Relaxed crystal structures

Gd2PdP2 (P63/mmc), relaxed in r2SCAN:
{"group": "P6_3/mmc", "cell": {"a": 4.134, "c": 14.242}, "sites": [["Gd", "4f", "1/3", "2/3", 0.6139], ["Pd", "2b", 0, 0, 0.25], ["P", "2a", 0, 0, 0], ["P", "2c", "1/3", "2/3", 0.25]]}

Gd3Pd4 (R-3), relaxed in r2SCAN:
{"group": "R-3", "cell": {"a": 13.348, "c": 5.732}, "sites": [["Gd", "18f", 0.0412, 0.2102, 0.2369], ["Pd", "18f", 0.2727, 0.2187, 0.279], ["Pd", "3a", 0, 0, 0], ["Pd", "3b", 0, 0, 0.5]]}

Gd7Pd3 (P63mc), relaxed in r2SCAN:
{"group": "P6_3mc", "cell": {"a": 10.027, "c": 6.358}, "sites": [["Gd", "2b", "1/3", "2/3", 0.03], ["Gd", "6c", 0.1283, 0.8717, 0.2198], ["Gd", "6c", 0.5398, 0.4602, 0.0323], ["Pd", "6c", 0.8115, 0.1885, 0.2905]]}

GdPdSb (P63mc), relaxed in PBE:
{"group": "P6_3mc", "cell": {"a": 4.624, "c": 7.513}, "sites": [["Gd", "2a", 0, 0, 0], ["Pd", "2b", "1/3", "2/3", 0.6766], ["Sb", "2b", "1/3", "2/3", 0.2747]]}

Gd4PdSb4 (R3m), relaxed in r2SCAN:
{"group": "R3m", "cell": {"a": 4.522, "c": 43.944}, "sites": [["Gd", "3a", 0, 0, 0], ["Gd", "3a", 0, 0, 0.7593], ["Gd", "3a", 0, 0, 0.5063], ["Gd", "3a", 0, 0, 0.2533], ["Pd", "3a", 0, 0, 0.694], ["Sb", "3a", 0, 0, 0.381], ["Sb", "3a", 0, 0, 0.1322], ["Sb", "3a", 0, 0, 0.8798], ["Sb", "3a", 0, 0, 0.6271]]}

Gd4PdAs4 (R3m), relaxed in r2SCAN:
{"group": "R3m", "cell": {"a": 4.261, "c": 42.024}, "sites": [["Gd", "3a", 0, 0, 0], ["Gd", "3a", 0, 0, 0.7641], ["Gd", "3a", 0, 0, 0.5094], ["Gd", "3a", 0, 0, 0.2549], ["Pd", "3a", 0, 0, 0.6986], ["As", "3a", 0, 0, 0.3836], ["As", "3a", 0, 0, 0.1357], ["As", "3a", 0, 0, 0.8821], ["As", "3a", 0, 0, 0.6283]]}

Gd4PdTe4 (R3m), relaxed in r2SCAN:
{"group": "R3m", "cell": {"a": 4.385, "c": 46.296}, "sites": [["Gd", "3a", 0, 0, 0], ["Gd", "3a", 0, 0, 0.7617], ["Gd", "3a", 0, 0, 0.505], ["Gd", "3a", 0, 0, 0.2513], ["Pd", "3a", 0, 0, 0.6959], ["Te", "3a", 0, 0, 0.3864], ["Te", "3a", 0, 0, 0.1334], ["Te", "3a", 0, 0, 0.8782], ["Te", "3a", 0, 0, 0.6236]]}

Gd3Pd3Sb2As (P3m1), relaxed in r2SCAN:
{"group": "P3m1", "cell": {"a": 4.631, "c": 11.337}, "sites": [["Gd", "1a", 0, 0, 0], ["Gd", "1c", "2/3", "1/3", 0.3178], ["Gd", "1b", "1/3", "2/3", 0.657], ["Pd", "1c", "2/3", "1/3", 0.0746], ["Pd", "1b", "1/3", "2/3", 0.4034], ["Pd", "1a", 0, 0, 0.745], ["As", "1b", "1/3", "2/3", 0.1594], ["Sb", "1a", 0, 0, 0.489], ["Sb", "1c", "2/3", "1/3", 0.8264]]}

GdPdAs (R3m), relaxed in r2SCAN:
{"group": "R3m", "cell": {"a": 4.364, "c": 34.188}, "sites": [["Gd", "3a", 0, 0, 0], ["Gd", "3a", 0, 0, 0.7826], ["Gd", "3a", 0, 0, 0.8907], ["Pd", "3a", 0, 0, 0.7034], ["Pd", "3a", 0, 0, 0.4974], ["Pd", "3a", 0, 0, 0.2728], ["As", "3a", 0, 0, 0.3929], ["As", "3a", 0, 0, 0.1718], ["As", "3a", 0, 0, 0.6158]]}

GdPdAs (R3m), relaxed in r2SCAN:
{"group": "R3m", "cell": {"a": 4.348, "c": 56.792}, "sites": [["Gd", "3a", 0, 0, 0], ["Gd", "3a", 0, 0, 0.7367], ["Gd", "3a", 0, 0, 0.8018], ["Gd", "3a", 0, 0, 0.8678], ["Gd", "3a", 0, 0, 0.934], ["Pd", "3a", 0, 0, 0.6891], ["Pd", "3a", 0, 0, 0.4318], ["Pd", "3a", 0, 0, 0.1654], ["Pd", "3a", 0, 0, 0.5651], ["Pd", "3a", 0, 0, 0.2969], ["As", "3a", 0, 0, 0.3697], ["As", "3a", 0, 0, 0.1043], ["As", "3a", 0, 0, 0.5035], ["As", "3a", 0, 0, 0.2363], ["As", "3a", 0, 0, 0.6363]]}
